Relaxed surfaces of Cu7Ge2 (C2/m)

Miller indices refer to the conventional cell with roughly a = 8.1 Å, b = 3.7 Å, c = 7.7 Å, beta = 108.4°. A slab's termination, or an adsorbate's site, needn't be the most stable one. Unless it was free, the lattice is the bulk crystal's, which may come from another functional.

A (310) slab (28 Cu and 8 Ge atoms), relaxed in r2SCAN:
36
Lattice="6.847 0 0 -1.4454 7.6281 0 0 0 20.5432" pbc="T T F"
Ge 1.985 1.676 6.989
Ge 3.493 5.897 6.97
Cu -0.471 2.538 7.132
Cu 3.931 3.377 7.137
Cu 1.486 4.206 7.123
Cu 1.039 6.77 7.141
Cu -1.412 7.609 7.074
Cu 4.409 0.84 7.157
Cu 5.876 5.058 7.168
Cu 1.467 0.3 9.204
Ge 5.871 1.141 9.194
Cu 3.367 1.983 9.211
Cu 0.991 2.831 9.237
Cu 5.37 3.65 9.233
Cu 2.97 4.538 9.222
Ge 0.49 5.349 9.172
Cu 4.877 6.235 9.213
Cu 2.472 7.05 9.249
Cu 0.428 1.413 11.321
Cu 4.876 2.301 11.31
Cu 2.408 3.12 11.306
Cu 0.032 3.968 11.333
Ge 4.375 4.81 11.35
Cu 1.931 5.651 11.339
Cu -0.519 6.529 11.295
Cu 3.923 7.344 11.33
Ge 2.909 0.602 11.371
Cu 4.37 0.893 13.375
Cu 1.913 1.746 13.42
Cu 6.315 2.574 13.406
Cu 3.869 3.413 13.411
Cu 5.837 5.111 13.386
Cu 0.914 6.809 13.402
Cu 3.365 5.97 13.469
Ge 6.753 0.054 13.573
Ge 1.414 4.275 13.554

A (310) slab with H added as an adsorbate (28 Cu, 8 Ge and 1 H atoms), relaxed in r2SCAN with the first 18 atoms held:
37
Lattice="6.847 0 0 -1.4454 7.6281 0 0 0 20.5432" pbc="T T F"
Ge 1.985 1.676 5.739
Ge 3.493 5.897 5.72
Cu -1.412 7.609 5.824
Cu 4.409 0.84 5.907
Cu -0.471 2.538 5.882
Cu 3.931 3.377 5.887
Cu 1.486 4.206 5.873
Cu 5.876 5.058 5.918
Cu 1.039 6.77 5.891
Ge 5.871 1.141 7.944
Ge 0.49 5.349 7.922
Cu 1.467 0.3 7.954
Cu 3.367 1.983 7.961
Cu 0.991 2.831 7.987
Cu 5.37 3.65 7.983
Cu 2.97 4.538 7.972
Cu 4.877 6.235 7.963
Cu 2.472 7.05 7.999
Cu -0.532 6.517 10.034
Ge 2.922 0.605 10.095
Cu 0.466 1.407 10.095
Cu 4.896 2.286 10.054
Cu 2.414 3.116 10.07
Cu 0.036 3.971 10.066
Ge 4.358 4.771 10.123
Cu 1.932 5.661 10.068
Cu 3.926 7.35 10.119
Cu -0.459 2.576 12.139
Cu 5.833 5.117 12.134
Cu 0.914 6.788 12.115
Cu 4.409 0.868 12.178
Cu 1.946 1.739 12.246
Cu 3.898 3.396 12.226
Cu 3.373 5.941 12.225
Ge 1.403 4.309 12.283
Ge 6.786 0.043 12.35
H 3.462 1.94 13.072

A (310) slab with H added as an adsorbate (28 Cu, 8 Ge and 1 H atoms), relaxed in r2SCAN with the first 18 atoms held:
37
Lattice="6.847 0 0 -1.4454 7.6281 0 0 0 20.5432" pbc="T T F"
Ge 1.985 1.676 5.739
Ge 3.493 5.897 5.72
Cu -1.412 7.609 5.824
Cu 4.409 0.84 5.907
Cu -0.471 2.538 5.882
Cu 3.931 3.377 5.887
Cu 1.486 4.206 5.873
Cu 5.876 5.058 5.918
Cu 1.039 6.77 5.891
Ge 5.871 1.141 7.944
Ge 0.49 5.349 7.922
Cu 1.467 0.3 7.954
Cu 3.367 1.983 7.961
Cu 0.991 2.831 7.987
Cu 5.37 3.65 7.983
Cu 2.97 4.538 7.972
Cu 4.877 6.235 7.963
Cu 2.472 7.05 7.999
Ge 2.909 0.604 10.031
Cu 0.451 1.418 10.091
Cu 4.876 2.29 10.077
Cu 2.411 3.111 10.088
Cu 0.03 3.973 10.071
Ge 4.377 4.817 10.083
Cu 1.921 5.665 10.118
Cu -0.508 6.556 10.079
Cu 3.908 7.358 10.09
Cu 5.863 5.131 12.136
Cu 4.35 0.9 12.164
Cu 1.931 1.753 12.236
Cu 6.341 2.573 12.152
Cu 3.903 3.444 12.15
Cu 3.388 5.948 12.212
Cu 0.929 6.826 12.221
Ge 6.716 0.057 12.308
Ge 1.415 4.274 12.31
H 2.945 0.611 13.075

A (310) slab with H added as an adsorbate (28 Cu, 8 Ge and 1 H atoms), relaxed in r2SCAN with the first 18 atoms held:
37
Lattice="6.847 0 0 -1.4454 7.6281 0 0 0 20.5432" pbc="T T F"
Ge 1.985 1.676 5.739
Ge 3.493 5.897 5.72
Cu -1.412 7.609 5.824
Cu 4.409 0.84 5.907
Cu -0.471 2.538 5.882
Cu 3.931 3.377 5.887
Cu 1.486 4.206 5.873
Cu 5.876 5.058 5.918
Cu 1.039 6.77 5.891
Ge 5.871 1.141 7.944
Ge 0.49 5.349 7.922
Cu 1.467 0.3 7.954
Cu 3.367 1.983 7.961
Cu 0.991 2.831 7.987
Cu 5.37 3.65 7.983
Cu 2.97 4.538 7.972
Cu 4.877 6.235 7.963
Cu 2.472 7.05 7.999
Cu 4.877 2.278 10.015
Cu -0.506 6.518 10.021
Ge 2.922 0.597 10.143
Cu 0.408 1.402 10.08
Cu 2.425 3.101 10.069
Cu 0.034 3.934 10.103
Ge 4.377 4.778 10.115
Cu 1.931 5.631 10.063
Cu 3.918 7.335 10.109
Cu 5.871 5.111 12.126
Cu 0.957 6.765 12.137
Cu 4.383 0.871 12.177
Cu 1.866 1.705 12.164
Cu 6.311 2.541 12.218
Cu 3.859 3.392 12.203
Cu 3.385 5.945 12.22
Ge 1.435 4.241 12.3
Ge 5.37 7.605 12.31
H 4.815 2.302 13.063

A (310) slab with S added as an adsorbate (28 Cu, 8 Ge and 1 S atoms), relaxed in r2SCAN with the first 18 atoms held:
37
Lattice="6.847 0 0 -1.4454 7.6281 0 0 0 20.5432" pbc="T T F"
Ge 1.985 1.676 5.739
Ge 3.493 5.897 5.72
Cu -1.412 7.609 5.824
Cu 4.409 0.84 5.907
Cu -0.471 2.538 5.882
Cu 3.931 3.377 5.887
Cu 1.486 4.206 5.873
Cu 5.876 5.058 5.918
Cu 1.039 6.77 5.891
Ge 5.871 1.141 7.944
Ge 0.49 5.349 7.922
Cu 1.467 0.3 7.954
Cu 3.367 1.983 7.961
Cu 0.991 2.831 7.987
Cu 5.37 3.65 7.983
Cu 2.97 4.538 7.972
Cu 4.877 6.235 7.963
Cu 2.472 7.05 7.999
Cu 1.932 5.668 10.05
Cu -0.506 6.513 10.021
Ge 2.924 0.624 10.085
Cu 0.468 1.405 10.125
Cu 4.882 2.276 10.056
Cu 2.406 3.121 10.107
Cu 0.025 3.963 10.059
Ge 4.368 4.752 10.119
Cu 3.935 7.335 10.11
Cu 6.344 2.603 12.128
Cu 5.837 5.164 12.133
Cu 0.94 6.823 12.113
Cu 4.48 0.78 12.168
Ge 1.36 4.349 12.241
Cu 3.362 5.914 12.203
Cu 1.826 1.74 12.337
Cu 3.936 3.456 12.255
Ge 5.369 7.625 12.32
S 3.524 1.907 13.783

A (310) slab with S added as an adsorbate (28 Cu, 8 Ge and 1 S atoms), relaxed in r2SCAN with the first 18 atoms held:
37
Lattice="6.847 0 0 -1.4454 7.6281 0 0 0 20.5432" pbc="T T F"
Ge 1.985 1.676 5.739
Ge 3.493 5.897 5.72
Cu -1.412 7.609 5.824
Cu 4.409 0.84 5.907
Cu -0.471 2.538 5.882
Cu 3.931 3.377 5.887
Cu 1.486 4.206 5.873
Cu 5.876 5.058 5.918
Cu 1.039 6.77 5.891
Ge 5.871 1.141 7.944
Ge 0.49 5.349 7.922
Cu 1.467 0.3 7.954
Cu 3.367 1.983 7.961
Cu 0.991 2.831 7.987
Cu 5.37 3.65 7.983
Cu 2.97 4.538 7.972
Cu 4.877 6.235 7.963
Cu 2.472 7.05 7.999
Cu 0.031 3.983 10.049
Ge 2.929 0.612 10.091
Cu 0.465 1.421 10.098
Cu 4.886 2.298 10.066
Cu 2.411 3.106 10.089
Ge 4.357 4.812 10.077
Cu 1.929 5.676 10.114
Cu -0.475 6.555 10.078
Cu 3.923 7.351 10.08
Cu -0.465 2.606 12.125
Cu 5.842 5.119 12.125
Cu 4.489 0.929 12.167
Cu 3.911 3.443 12.164
Cu 3.392 5.948 12.225
Ge 6.794 0.027 12.277
Cu 1.93 1.796 12.295
Ge 1.428 4.272 12.278
Cu 0.943 6.756 12.273
S 3.073 0.615 13.812

A (310) slab with S added as an adsorbate (28 Cu, 8 Ge and 1 S atoms), relaxed in r2SCAN with the first 18 atoms held:
37
Lattice="6.847 0 0 -1.4454 7.6281 0 0 0 20.5432" pbc="T T F"
Ge 1.985 1.676 5.739
Ge 3.493 5.897 5.72
Cu -1.412 7.609 5.824
Cu 4.409 0.84 5.907
Cu -0.471 2.538 5.882
Cu 3.931 3.377 5.887
Cu 1.486 4.206 5.873
Cu 5.876 5.058 5.918
Cu 1.039 6.77 5.891
Ge 5.871 1.141 7.944
Ge 0.49 5.349 7.922
Cu 1.467 0.3 7.954
Cu 3.367 1.983 7.961
Cu 0.991 2.831 7.987
Cu 5.37 3.65 7.983
Cu 2.97 4.538 7.972
Cu 4.877 6.235 7.963
Cu 2.472 7.05 7.999
Cu 1.937 5.648 10.038
Cu -0.506 6.512 10.004
Ge 2.927 0.602 10.125
Cu 0.411 1.413 10.092
Cu 4.876 2.304 10.095
Cu 2.42 3.111 10.069
Cu 0.026 3.939 10.091
Ge 4.369 4.788 10.094
Cu 3.915 7.368 10.115
Cu 5.835 5.099 12.131
Cu 0.938 6.744 12.12
Cu 4.332 0.841 12.214
Cu 1.893 1.694 12.165
Cu 3.786 3.491 12.226
Cu 3.385 5.986 12.195
Cu -0.455 2.552 12.272
Ge 1.406 4.297 12.251
Ge 5.386 7.595 12.283
S 4.768 2.35 13.8
